Relaxed structures from a DFT study of one NO molecule in organosilicate glass (SiCOH) with one methyl group to three Si (modelled as Si30C10O55H30)

They can include metastable forms, forms that only their symmetry keeps from distorting, and reference structures, such as a clean host or a free molecule. Many lattices were held, and may come from another functional. Learned potentials proposed many of the starting structures, and made any amorphous part.

A cell of the film with one added NO (10 C, 30 H, 1 N, 56 O and 30 Si atoms, net moment 1 μB), relaxed in r2SCAN+rVV10:
127
Lattice="12.0068 0.1741 -0.2064 0.1736 11.9403 -0.0098 -0.2065 -0.0116 12.2432" pbc="T T T"
O 8.941 1.941 0.01
H 2.804 9.428 0.045
C 11.257 0.293 0.149
H 2.863 0.493 0.058
O 6.784 3.461 0.228
O 8.824 8.645 0.208
O 8.761 11.27 0.27
H 11.894 1.153 0.373
Si 8.374 3.393 0.443
O 6.534 9.966 0.371
Si 3.135 4.95 0.467
H 11.853 11.349 0.629
Si 9.531 0.585 0.684
Si 5.073 9.533 0.919
Si 8.078 9.93 0.851
O 3.568 6.272 1.278
O 0.756 7.684 1.373
O 2.494 3.899 1.519
O 5.314 8.143 1.732
O 8.714 3.692 1.981
O 4.599 10.636 2.028
N 0.539 6.801 2.101
O 9.423 0.74 2.305
H 1.655 0.945 2.273
O 4.39 2.271 2.304
Si 4.527 6.911 2.397
O 8.227 9.839 2.463
Si 2.958 2.955 2.748
O 6.819 1.232 2.754
O 5.62 5.83 2.901
C 1.679 1.68 3.085
H 11.252 9.083 3.08
H 0.68 2.114 3.179
Si 8.302 1.021 3.429
Si 5.384 1.613 3.399
H 11.296 4.161 3.383
H 0.41 10.234 3.485
Si 8.877 3.842 3.584
O 3.625 7.422 3.639
Si 4.79 10.721 3.633
H 10.464 5.683 3.682
C 11.637 9.826 3.784
O 4.63 0.333 4.041
H 1.908 1.149 4.014
C 10.489 4.623 3.961
Si 7.806 10.179 3.987
H 10.822 10.512 4.033
O 3.285 3.827 4.109
O 6.194 10.062 4.11
O 8.721 2.346 4.239
O 7.644 4.695 4.164
Si 6.391 5.664 4.318
O 3.571 9.973 4.374
O 8.35 11.661 4.38
O 5.563 2.637 4.639
O 6.948 7.085 4.802
H 11.106 2.104 4.884
Si 3.326 8.438 4.86
H 11.86 0.511 5.046
H 10.747 4.568 5.021
O 8.457 9.166 5.06
Si 4.485 3.713 5.212
O 1.794 8.284 5.299
O 5.304 5.097 5.392
Si 0.295 8.866 5.511
C 11.252 1.261 5.559
H 10.275 0.818 5.769
O 11.41 7.754 5.753
Si 7.799 7.925 5.876
O 4.308 8.121 6.09
O 3.918 3.265 6.649
O 8.992 7.079 6.553
O 0.318 9.981 6.706
Si 10.565 7.054 6.928
O 1.552 2.204 6.967
O 6.78 8.409 7.022
O 3.675 0.636 7.076
O 11.007 5.502 7.127
Si 0.083 1.588 7.307
Si 3.094 2.121 7.429
Si 5.203 8.618 7.351
O 5.027 10.229 7.561
O 11.283 2.938 7.899
O 2.498 10.528 8.088
Si 0.885 10.625 8.073
Si 3.932 11.288 8.058
O 0.263 0.242 8.243
O 10.811 7.88 8.3
Si 11.168 4.472 8.378
H 4.71 6.571 8.54
H 8.238 9.255 8.729
C 4.675 7.632 8.805
O 3.223 2.329 9.031
H 5.325 4.331 9.012
H 3.639 7.874 9.069
O 9.869 4.653 9.344
O 0.327 9.758 9.322
H 6.946 3.746 9.403
O 0.479 4.744 9.438
Si 11.641 8.537 9.532
O 4.293 11.851 9.54
H 5.305 7.784 9.685
C 6.09 4.309 9.795
C 8.003 9.448 9.777
H 6.929 9.297 9.914
H 6.425 5.334 9.985
H 8.209 10.502 9.988
O 0.754 7.286 10.222
Si 3.684 1.328 10.255
O 8.855 6.807 10.558
Si 0.574 5.745 10.72
O 10.595 8.812 10.727
Si 9.675 5.429 10.763
Si 9.017 8.398 10.886
H 1.488 0.495 10.963
O 4.965 1.982 10.993
H 3.692 10.132 11.088
Si 5.441 3.508 11.317
O 11.171 5.776 11.323
H 11.257 12.048 11.301
C 2.305 1.051 11.433
H 3.678 8.381 11.36
O 1.802 5.345 11.644
H 1.903 2.003 11.796
O 8.892 4.499 11.787
O 4.174 4.326 11.916
C 3.6 9.354 11.85

A cell of the film with one added NO (10 C, 30 H, 1 N, 56 O and 30 Si atoms, net moment 1 μB), relaxed in r2SCAN+rVV10:
127
Lattice="12.0068 0.1741 -0.2064 0.1736 11.9403 -0.0098 -0.2065 -0.0116 12.2432" pbc="T T T"
O 8.96 1.938 0.005
H 2.795 9.416 0.05
H 2.847 0.5 0.055
C 11.258 0.262 0.152
O 6.798 3.451 0.23
O 8.827 8.648 0.204
O 8.75 11.272 0.265
H 11.905 1.113 0.381
Si 8.389 3.388 0.44
O 6.529 9.955 0.36
Si 3.136 4.954 0.47
H 11.84 11.311 0.631
Si 9.533 0.576 0.681
Si 8.072 9.928 0.844
Si 5.066 9.532 0.911
O 3.54 6.282 1.289
N 0.772 7.594 1.335
O 2.49 3.903 1.521
O 5.305 8.14 1.723
O 8.734 3.686 1.977
O 4.6 10.636 2.023
O 0.4 6.84 2.141
O 9.424 0.734 2.303
H 1.662 0.938 2.274
O 4.391 2.276 2.298
Si 4.515 6.916 2.399
O 8.219 9.839 2.456
O 6.822 1.236 2.746
Si 2.958 2.954 2.746
O 5.609 5.833 2.897
C 1.682 1.676 3.082
H 11.244 9.1 3.087
H 0.681 2.107 3.173
Si 8.302 1.019 3.424
Si 5.387 1.616 3.391
H 11.295 4.169 3.396
H 0.399 10.252 3.495
Si 8.878 3.839 3.581
O 3.625 7.432 3.645
Si 4.789 10.724 3.628
H 10.455 5.686 3.705
C 11.63 9.839 3.794
O 4.633 0.336 4.033
H 1.911 1.149 4.014
C 10.484 4.624 3.975
Si 7.801 10.177 3.982
O 3.284 3.824 4.109
O 7.635 4.689 4.146
O 6.19 10.06 4.108
H 10.814 10.52 4.051
O 8.722 2.343 4.236
Si 6.387 5.663 4.311
O 3.568 9.983 4.373
O 8.345 11.659 4.374
O 5.564 2.637 4.634
O 6.951 7.079 4.8
H 11.108 2.098 4.883
Si 3.324 8.449 4.864
H 11.861 0.505 5.047
H 10.736 4.559 5.035
O 8.456 9.163 5.052
Si 4.486 3.712 5.209
O 1.793 8.295 5.304
O 5.304 5.096 5.388
Si 0.293 8.874 5.516
C 11.254 1.256 5.56
H 10.276 0.815 5.771
O 11.411 7.76 5.756
Si 7.799 7.925 5.873
O 4.306 8.133 6.093
O 3.922 3.262 6.647
O 8.994 7.084 6.554
O 0.316 9.986 6.715
Si 10.566 7.059 6.931
O 1.554 2.203 6.964
O 6.781 8.413 7.016
O 3.677 0.636 7.08
O 11.009 5.506 7.126
Si 0.085 1.588 7.306
Si 3.095 2.122 7.428
Si 5.206 8.623 7.353
O 5.032 10.232 7.574
O 11.283 2.94 7.892
O 2.501 10.53 8.094
Si 0.888 10.628 8.081
Si 3.934 11.291 8.066
O 0.267 0.245 8.248
O 10.812 7.884 8.304
Si 11.171 4.472 8.374
H 4.729 6.57 8.54
H 8.262 9.25 8.72
C 4.685 7.631 8.805
O 3.223 2.336 9.03
H 5.322 4.338 9.024
H 3.647 7.864 9.068
O 9.872 4.652 9.341
O 0.331 9.759 9.329
H 6.943 3.747 9.407
O 0.483 4.739 9.433
Si 11.651 8.534 9.535
O 4.292 11.859 9.547
H 5.312 7.788 9.686
C 6.091 4.313 9.803
C 8.027 9.45 9.767
H 6.951 9.313 9.903
H 6.43 5.337 9.992
H 8.245 10.503 9.974
O 0.768 7.28 10.208
Si 3.678 1.337 10.258
O 8.861 6.806 10.558
Si 0.582 5.742 10.714
O 10.61 8.8 10.738
Si 9.683 5.428 10.761
Si 9.028 8.396 10.884
H 1.478 0.507 10.955
O 4.954 1.994 11.001
H 3.668 10.147 11.095
Si 5.448 3.513 11.328
O 11.18 5.776 11.316
H 3.672 8.392 11.343
H 11.259 12.021 11.304
C 2.294 1.061 11.43
O 1.813 5.331 11.631
H 1.892 2.013 11.792
O 8.9 4.498 11.785
C 3.589 9.358 11.848
O 4.194 4.343 11.942

A cell of the film with one added NO (10 C, 30 H, 1 N, 56 O and 30 Si atoms, net moment 1 μB), relaxed in r2SCAN+rVV10:
127
Lattice="12.0068 0.1741 -0.2064 0.1736 11.9403 -0.0098 -0.2065 -0.0116 12.2432" pbc="T T T"
O 9.033 1.942 -0.069
H 2.609 0.505 -0.007
O 6.808 3.364 0.095
H 2.739 9.38 0.062
O 8.888 8.726 0.181
C 11.352 12.023 0.151
Si 8.393 3.371 0.343
O 8.587 11.336 0.252
H 11.895 0.871 0.41
O 6.491 9.825 0.351
Si 3.129 4.983 0.452
Si 9.479 0.557 0.649
H 11.661 11.1 0.653
O 7.228 6.385 0.814
Si 8.03 9.935 0.828
Si 5.007 9.551 0.933
O 3.477 6.331 1.267
O 2.479 3.934 1.502
O 8.688 3.677 1.889
O 5.126 8.236 1.883
O 4.626 10.754 1.975
O 9.369 0.757 2.264
H 1.604 0.997 2.279
O 4.351 2.295 2.308
O 8.189 9.855 2.44
Si 4.367 6.946 2.456
Si 2.928 2.995 2.743
O 6.763 1.237 2.754
O 5.488 5.881 2.928
H 11.586 9.043 2.929
C 1.631 1.74 3.083
H 0.635 2.186 3.166
H 11.234 4.214 3.325
Si 8.259 1.043 3.398
Si 5.334 1.627 3.407
Si 8.818 3.868 3.49
H 0.493 10.341 3.519
H 10.375 5.734 3.567
Si 4.762 10.754 3.592
O 3.442 7.367 3.711
C 11.735 9.823 3.683
H 10.801 10.382 3.784
C 10.412 4.682 3.876
H 1.846 1.216 4.02
O 7.564 4.717 4.029
Si 7.774 10.206 3.965
O 4.568 0.353 4.052
O 3.262 3.871 4.101
O 6.164 10.107 4.094
O 8.678 2.386 4.181
Si 6.337 5.694 4.296
O 3.534 9.96 4.271
O 8.335 11.684 4.354
O 5.518 2.648 4.649
O 6.934 7.09 4.801
H 11.03 2.14 4.863
H 10.651 4.657 4.941
Si 3.275 8.472 4.881
H 11.758 0.532 4.996
O 8.429 9.187 5.031
Si 4.454 3.742 5.212
O 5.297 5.11 5.405
O 1.78 8.388 5.442
C 11.178 1.29 5.529
Si 0.254 8.927 5.493
O 11.354 7.81 5.685
H 10.198 0.864 5.76
Si 7.777 7.954 5.863
O 4.325 8.194 6.06
O 3.867 3.312 6.647
O 8.973 7.118 6.554
O 0.165 10.058 6.67
O 1.525 2.179 6.883
Si 10.556 7.091 6.882
O 11.014 5.539 7.046
O 6.771 8.46 7.009
O 3.702 0.686 7.071
Si 0.045 1.61 7.258
Si 5.194 8.66 7.348
Si 3.052 2.146 7.4
O 5.005 10.264 7.607
O 11.278 2.983 7.844
O 2.443 10.57 7.92
Si 0.832 10.668 8.01
Si 3.877 11.321 8.033
O 0.215 0.281 8.222
Si 11.173 4.52 8.307
O 10.848 7.891 8.261
H 4.726 6.582 8.5
H 8.267 9.279 8.697
C 4.666 7.64 8.777
O 3.112 2.36 9.006
H 5.14 4.267 8.967
H 3.621 7.857 9.028
H 6.728 3.545 9.243
O 9.874 4.726 9.268
O 0.361 9.774 9.275
O 0.489 4.784 9.363
Si 11.678 8.554 9.49
O 4.117 11.863 9.548
C 5.963 4.196 9.684
H 5.277 7.791 9.67
C 8.032 9.475 9.745
H 6.401 5.19 9.812
H 6.962 9.305 9.888
H 8.221 10.534 9.95
Si 3.517 1.354 10.245
O 0.784 7.303 10.196
O 8.885 6.849 10.559
Si 9.694 5.456 10.711
Si 0.595 5.753 10.668
O 10.636 8.844 10.684
H 1.272 0.604 10.871
Si 9.059 8.447 10.86
O 4.783 1.987 11.024
H 3.603 10.134 11.112
Si 5.385 3.482 11.277
O 11.195 5.774 11.274
H 11.198 11.834 11.315
C 2.099 1.107 11.381
H 3.651 8.38 11.37
O 1.828 5.321 11.574
O 8.896 4.496 11.696
H 1.729 2.064 11.765
C 3.537 9.347 11.868
O 4.229 4.395 11.973
N 6.426 6.568 12.076

A cell of the film with one added NO (10 C, 30 H, 1 N, 56 O and 30 Si atoms, net moment 1 μB), relaxed in r2SCAN+rVV10:
127
Lattice="11.9281 0.253 0.5191 0.2599 12.0237 -0.0703 0.5195 -0.0606 11.5323" pbc="T T T"
Si 4.701 11.11 0.385
O 6.231 11.641 0.38
C 0.606 9.723 0.452
O 1.043 1.062 0.613
H 11.836 10.732 0.593
H 12.087 8.988 0.811
O 3.485 0.211 1.075
Si 9.075 5.795 1.246
O 5.143 7.218 1.186
O 8.538 7.32 1.173
O 4.274 3.037 1.338
O 4.586 9.771 1.27
O 12.004 3.743 1.382
H 6.974 4.567 1.4
Si 11.999 5.352 1.611
Si 8.179 8.815 1.626
Si 2.082 0.615 1.764
C 7.868 4.659 2.026
O 10.506 5.807 2.037
H 8.298 3.657 2.137
Si 5.228 8.544 2.104
Si 0.979 9.964 2.238
H 9.961 0.516 2.339
O 1.092 5.501 2.255
O 6.781 8.834 2.45
O 9.343 9.444 2.528
O 1.725 11.399 2.512
O 2.389 1.848 2.764
Si 3.655 2.876 2.829
O 1.944 8.78 2.762
H 8.339 0.408 3.013
H 7.554 5.012 3.014
C 9.396 0.217 3.224
H 6.168 11.486 3.225
O 3.137 4.293 3.378
O 4.424 8.291 3.468
Si 9.971 10.49 3.602
Si 1.86 5.258 3.671
O 11.57 10.204 3.677
H 4.487 11.274 3.746
O 4.804 2.311 3.79
Si 2.868 8.212 3.97
H 9.699 0.862 4.058
C 5.494 11.538 4.088
O 2.453 6.665 4.211
H 0.366 3.543 4.588
H 7.606 1.8 4.677
O 8.61 6.968 4.815
H 5.816 10.776 4.807
Si 5.255 1.2 4.905
C 0.752 4.509 4.932
H 5.427 6.455 5.072
O 9.344 10.162 5.054
H 6.209 4.885 5.328
H 4.447 5.005 5.316
H 2.765 10.266 5.295
N 8.85 6.003 5.422
C 6.916 1.711 5.521
C 2.754 9.192 5.515
H 0.38 0.479 5.62
C 5.362 5.513 5.627
H 11.827 5.411 5.676
H 1.297 4.338 5.868
H 6.886 2.687 6.014
O 4.128 1.24 6.11
H 1.862 8.974 6.108
H 3.627 8.975 6.138
H 7.344 0.995 6.231
H 11.708 8.684 6.157
Si 9.701 9.989 6.622
C 0.447 0.554 6.711
H 10.431 7.658 6.824
C 10.912 8.637 6.908
H 0.899 1.516 6.959
H 1.381 11.788 6.992
O 10.215 11.399 7.226
O 8.272 9.659 7.326
Si 5.406 5.791 7.429
Si 3.965 1.315 7.7
O 9.801 1.969 7.734
O 6.867 6.408 7.848
O 4.242 6.828 7.917
H 11.367 8.696 7.902
Si 10.715 0.623 7.977
O 5.872 10.445 8.038
O 2.829 2.409 8.081
O 3.743 11.911 8.24
O 5.205 4.392 8.263
O 5.376 1.763 8.383
O 7.574 3.273 8.388
O 3.537 9.289 8.641
Si 7.313 9.93 8.567
Si 9.117 3 8.771
O 9.942 4.391 8.768
Si 4.465 10.599 8.836
Si 6.048 3.151 8.884
O 1.964 4.675 9.038
Si 3.536 7.725 9.062
Si 7.437 6.993 9.245
O 9.033 6.801 9.315
O 1.994 7.273 9.265
Si 2.296 3.142 9.409
O 7.064 8.554 9.38
O 11.612 6.301 9.521
O 10.773 0.406 9.611
O 7.948 10.995 9.612
Si 10.13 5.683 9.722
Si 1.163 5.944 9.653
O 0.951 2.424 9.962
O 9.136 2.353 10.258
O 4.753 10.756 10.409
O 5.97 3.192 10.507
O 6.681 6.247 10.475
O 4.352 7.568 10.455
O 3.36 3.013 10.625
Si 10.006 1.124 10.851
Si 8.127 11.074 11.222
O 9.921 5.236 11.257
O 1.045 5.787 11.258
Si 5.301 6.554 11.283
Si 4.669 3.577 11.394
H 2.036 9.714 11.376
Si 0.564 2.086 11.506
O 4.502 5.177 11.489
O 9.301 12.118 11.556
O 8.522 9.622 11.801
O 11.022 1.681 11.975

A cell of the film with one added NO (10 C, 30 H, 1 N, 56 O and 30 Si atoms, net moment 1 μB), relaxed in r2SCAN+rVV10:
127
Lattice="11.9281 0.253 0.5191 0.2599 12.0237 -0.0703 0.5195 -0.0606 11.5323" pbc="T T T"
Si 4.697 11.108 0.396
O 6.222 11.655 0.386
C 0.603 9.732 0.458
O 1.038 1.053 0.617
H 11.824 10.735 0.608
H 12.095 8.993 0.811
O 3.475 0.198 1.093
O 8.558 7.336 1.148
Si 9.052 5.797 1.227
O 5.146 7.212 1.195
O 4.286 3.021 1.34
H 6.906 4.661 1.339
O 4.6 9.766 1.276
O 12.013 3.737 1.394
Si 11.975 5.345 1.625
Si 8.187 8.824 1.619
Si 2.072 0.613 1.774
H 8.188 3.656 2.023
C 7.802 4.68 1.967
O 10.471 5.77 2.042
Si 5.24 8.539 2.111
Si 0.982 9.96 2.244
O 1.049 5.51 2.282
H 10.008 0.516 2.365
O 6.795 8.823 2.453
O 9.35 9.467 2.51
O 1.708 11.405 2.529
O 1.968 8.786 2.75
O 2.382 1.853 2.764
Si 3.651 2.878 2.826
H 8.383 0.423 3.034
H 7.506 4.994 2.972
C 9.437 0.218 3.248
H 6.145 11.493 3.22
O 3.132 4.306 3.345
O 4.438 8.29 3.478
Si 9.984 10.482 3.609
Si 1.857 5.264 3.675
O 11.578 10.169 3.691
H 4.462 11.28 3.735
O 4.787 2.322 3.807
Si 2.877 8.216 3.967
H 9.746 0.853 4.087
C 5.469 11.541 4.081
O 2.456 6.67 4.206
N 8.972 6.867 4.522
H 0.399 3.535 4.626
H 7.597 1.765 4.684
H 5.787 10.775 4.798
Si 5.236 1.198 4.909
C 0.786 4.504 4.961
H 5.41 6.463 5.081
O 9.343 10.146 5.054
H 6.243 4.922 5.343
H 4.477 4.98 5.311
O 8.9 6.005 5.302
H 2.776 10.271 5.291
C 6.902 1.693 5.526
C 2.743 9.197 5.51
H 0.387 0.49 5.631
C 5.371 5.518 5.633
H 11.862 5.399 5.726
H 1.354 4.336 5.883
H 6.881 2.673 6.011
O 4.112 1.23 6.117
H 11.654 8.608 6.136
H 1.831 8.992 6.077
H 7.317 0.977 6.244
H 3.595 8.966 6.157
Si 9.698 9.986 6.624
C 0.45 0.564 6.723
H 10.373 7.649 6.889
C 10.887 8.614 6.918
H 0.895 1.53 6.974
H 1.389 11.803 7.004
O 10.231 11.393 7.219
O 8.264 9.68 7.33
Si 5.398 5.797 7.436
Si 3.958 1.315 7.708
O 9.797 1.963 7.733
O 6.851 6.426 7.858
O 4.222 6.823 7.919
H 11.382 8.694 7.891
Si 10.716 0.621 7.98
O 5.863 10.444 8.048
O 2.828 2.415 8.089
O 5.206 4.396 8.27
O 3.736 11.913 8.256
O 5.373 1.765 8.379
O 7.573 3.271 8.383
Si 7.309 9.942 8.575
O 3.531 9.286 8.652
Si 9.117 3.001 8.765
O 9.941 4.393 8.753
Si 4.457 10.598 8.848
Si 6.049 3.151 8.882
O 1.969 4.679 9.065
Si 3.531 7.722 9.073
Si 7.438 7.003 9.25
O 9.035 6.802 9.302
O 1.99 7.275 9.293
Si 2.3 3.143 9.422
O 7.075 8.566 9.392
O 11.615 6.297 9.517
O 10.763 0.405 9.615
O 7.938 11.015 9.616
Si 10.131 5.684 9.71
Si 1.157 5.945 9.672
O 0.954 2.424 9.971
O 9.14 2.364 10.257
O 4.746 10.753 10.421
O 5.977 3.185 10.506
O 6.694 6.253 10.485
O 4.361 7.561 10.457
O 3.367 3.005 10.634
Si 10.002 1.132 10.854
O 9.917 5.234 11.244
Si 8.118 11.091 11.226
O 1.017 5.79 11.275
Si 5.31 6.55 11.289
Si 4.679 3.569 11.399
H 2.03 9.738 11.379
O 4.516 5.169 11.495
O 9.29 12.136 11.564
O 8.511 9.638 11.8
O 11.02 1.685 11.978
Si 12.492 2.337 12.032

A cell of the film with one added NO (10 C, 30 H, 1 N, 56 O and 30 Si atoms, net moment 1 μB), relaxed in r2SCAN+rVV10:
127
Lattice="11.9281 0.253 0.5191 0.2599 12.0237 -0.0703 0.5195 -0.0606 11.5323" pbc="T T T"
Si 4.697 11.117 0.397
O 6.221 11.668 0.384
Si 11.97 2.398 0.508
C 0.617 9.755 0.47
O 1.028 1.049 0.629
H 11.842 10.76 0.613
H 12.107 9.018 0.823
O 3.472 0.202 1.096
O 8.578 7.349 1.136
Si 9.039 5.799 1.23
O 5.131 7.213 1.209
O 4.327 3.008 1.334
H 6.886 4.668 1.341
O 4.609 9.772 1.274
O 12.014 3.733 1.409
Si 8.192 8.832 1.61
Si 11.961 5.338 1.654
Si 2.074 0.626 1.782
C 7.76 4.733 1.996
H 8.139 3.717 2.147
O 10.449 5.749 2.054
Si 5.242 8.545 2.115
H 10.017 0.528 2.326
O 1.012 5.499 2.331
Si 0.985 9.984 2.259
O 6.801 8.816 2.448
O 9.351 9.472 2.511
O 1.715 11.425 2.552
O 2.394 1.877 2.754
Si 3.672 2.891 2.814
O 1.964 8.806 2.767
H 8.386 0.448 2.979
H 7.428 5.124 2.964
C 9.437 0.241 3.205
H 6.116 11.494 3.214
O 3.163 4.335 3.297
O 4.442 8.315 3.486
Si 9.979 10.511 3.592
Si 1.884 5.264 3.687
O 11.572 10.198 3.693
H 4.429 11.294 3.725
O 4.789 2.335 3.818
H 9.741 0.886 4.038
Si 2.882 8.23 3.976
C 5.437 11.544 4.073
O 2.472 6.681 4.2
H 7.596 1.706 4.686
H 0.508 3.508 4.716
N 9.594 3.84 4.768
H 5.748 10.772 4.787
Si 5.224 1.196 4.911
C 0.904 4.479 5.029
O 9.324 10.198 5.037
H 5.395 6.464 5.086
H 4.48 4.97 5.32
H 2.777 10.273 5.318
H 6.246 4.934 5.358
C 6.897 1.663 5.528
O 9.166 4.676 5.458
C 2.746 9.198 5.527
H 0.388 0.516 5.619
C 5.366 5.522 5.642
H 1.538 4.318 5.909
H 11.99 5.361 5.857
H 6.895 2.652 5.995
O 4.102 1.235 6.12
H 11.659 8.638 6.15
H 1.835 8.986 6.093
H 3.598 8.963 6.171
H 7.293 0.949 6.258
H 10.282 7.636 6.625
Si 9.681 9.995 6.602
C 0.455 0.586 6.712
C 10.814 8.569 6.841
H 0.89 1.556 6.964
H 1.402 11.83 6.986
O 10.269 11.369 7.224
O 8.245 9.72 7.312
Si 5.39 5.802 7.444
Si 3.955 1.317 7.712
O 9.789 1.953 7.718
O 6.841 6.426 7.871
O 4.21 6.824 7.93
H 11.2 8.504 7.863
Si 10.726 0.62 7.973
O 2.831 2.423 8.098
O 5.847 10.438 8.052
O 5.2 4.396 8.273
O 3.729 11.917 8.26
O 5.375 1.764 8.375
O 7.574 3.277 8.359
Si 7.301 9.952 8.57
O 3.517 9.287 8.668
Si 9.113 2.994 8.754
O 9.947 4.381 8.753
Si 6.052 3.152 8.872
Si 4.445 10.599 8.855
O 1.982 4.684 9.101
Si 3.521 7.722 9.087
O 9.038 6.79 9.304
Si 7.442 7.006 9.255
O 1.982 7.275 9.321
Si 2.312 3.144 9.439
O 7.095 8.572 9.386
O 11.615 6.281 9.546
O 10.773 0.415 9.609
O 7.927 11.027 9.611
Si 10.127 5.669 9.72
Si 1.156 5.942 9.705
O 0.965 2.425 9.984
O 9.126 2.353 10.243
O 4.742 10.761 10.425
O 5.998 3.186 10.496
O 6.703 6.27 10.502
O 4.361 7.56 10.466
O 3.387 2.991 10.642
Si 10.002 1.134 10.845
Si 8.114 11.099 11.221
O 9.895 5.217 11.251
O 1.012 5.792 11.31
Si 5.311 6.551 11.299
Si 4.703 3.562 11.396
H 2.048 9.756 11.396
O 4.53 5.161 11.497
O 9.296 12.134 11.555
O 8.506 9.646 11.795
O 11.014 1.698 11.969

A cell of the film with one added NO (10 C, 30 H, 1 N, 56 O and 30 Si atoms, net moment 1 μB), relaxed in r2SCAN+rVV10:
127
Lattice="11.9281 0.253 0.5191 0.2599 12.0237 -0.0703 0.5195 -0.0606 11.5323" pbc="T T T"
Si 4.693 11.122 0.399
O 6.218 11.673 0.384
Si 11.967 2.404 0.508
C 0.617 9.756 0.471
O 1.027 1.057 0.628
H 11.842 10.759 0.612
H 12.109 9.018 0.824
O 3.469 0.208 1.099
O 8.57 7.352 1.143
Si 9.046 5.808 1.236
O 5.126 7.219 1.21
O 4.319 3.014 1.334
O 4.604 9.777 1.276
O 12.005 3.739 1.408
H 6.888 4.686 1.387
Si 8.185 8.837 1.612
Si 11.968 5.345 1.65
Si 2.071 0.631 1.783
C 7.782 4.734 2.017
H 8.159 3.712 2.135
O 10.461 5.772 2.05
Si 5.236 8.55 2.116
H 10.015 0.537 2.335
O 1.027 5.499 2.323
Si 0.981 9.988 2.26
O 6.795 8.822 2.451
O 9.345 9.479 2.51
O 1.71 11.43 2.552
O 2.389 1.882 2.757
Si 3.671 2.892 2.817
O 1.959 8.811 2.774
H 8.382 0.452 2.982
H 7.48 5.107 3.001
C 9.432 0.246 3.211
H 6.115 11.49 3.22
O 3.169 4.335 3.309
O 4.437 8.319 3.487
Si 9.974 10.515 3.594
Si 1.886 5.265 3.687
O 11.567 10.203 3.692
H 4.429 11.291 3.732
O 4.791 2.329 3.813
H 9.731 0.888 4.048
Si 2.878 8.233 3.98
C 5.437 11.541 4.08
O 2.469 6.684 4.204
O 9.73 3.628 4.625
H 7.594 1.705 4.69
H 0.533 3.492 4.707
H 5.748 10.771 4.794
Si 5.223 1.196 4.913
C 0.896 4.477 5.019
O 9.32 10.199 5.038
H 5.399 6.467 5.087
N 9.255 4.417 5.339
H 4.483 4.973 5.319
H 2.762 10.275 5.324
H 6.25 4.937 5.364
C 6.895 1.665 5.53
C 2.746 9.199 5.533
H 0.382 0.52 5.622
C 5.368 5.524 5.643
H 11.96 5.341 5.819
H 1.514 4.34 5.914
H 6.895 2.655 5.994
O 4.099 1.239 6.119
H 1.844 8.976 6.108
H 11.665 8.653 6.159
H 3.607 8.974 6.168
H 7.29 0.953 6.263
H 10.292 7.643 6.63
Si 9.678 9.999 6.603
C 0.449 0.59 6.714
C 10.817 8.58 6.848
H 0.886 1.558 6.967
H 1.395 11.833 6.989
O 10.259 11.378 7.223
O 8.243 9.721 7.312
Si 5.388 5.805 7.445
Si 3.95 1.321 7.711
O 9.787 1.961 7.723
O 6.839 6.43 7.873
O 4.209 6.829 7.93
H 11.201 8.517 7.871
Si 10.72 0.625 7.974
O 2.826 2.426 8.097
O 5.846 10.447 8.053
O 5.196 4.401 8.274
O 3.725 11.921 8.259
O 5.369 1.768 8.377
O 7.569 3.279 8.365
Si 7.299 9.957 8.57
O 3.516 9.293 8.667
Si 9.108 2.999 8.76
O 9.942 4.386 8.76
Si 6.047 3.156 8.874
Si 4.443 10.605 8.855
O 1.976 4.688 9.091
Si 3.519 7.727 9.086
O 9.034 6.796 9.309
Si 7.438 7.011 9.257
O 1.98 7.28 9.314
Si 2.306 3.149 9.436
O 7.09 8.578 9.386
O 11.61 6.286 9.549
O 10.768 0.417 9.61
O 7.926 11.031 9.612
Si 10.123 5.675 9.724
Si 1.155 5.947 9.699
O 0.959 2.431 9.983
O 9.123 2.356 10.248
O 4.737 10.767 10.426
O 5.99 3.19 10.498
O 6.697 6.276 10.503
O 4.355 7.565 10.467
O 3.379 3 10.642
Si 9.999 1.136 10.848
Si 8.11 11.102 11.222
O 9.893 5.222 11.256
O 1.022 5.793 11.304
Si 5.306 6.557 11.3
Si 4.695 3.569 11.397
H 2.049 9.758 11.398
O 4.525 5.168 11.498
O 9.293 12.135 11.558
O 8.499 9.648 11.795
O 11.012 1.699 11.971
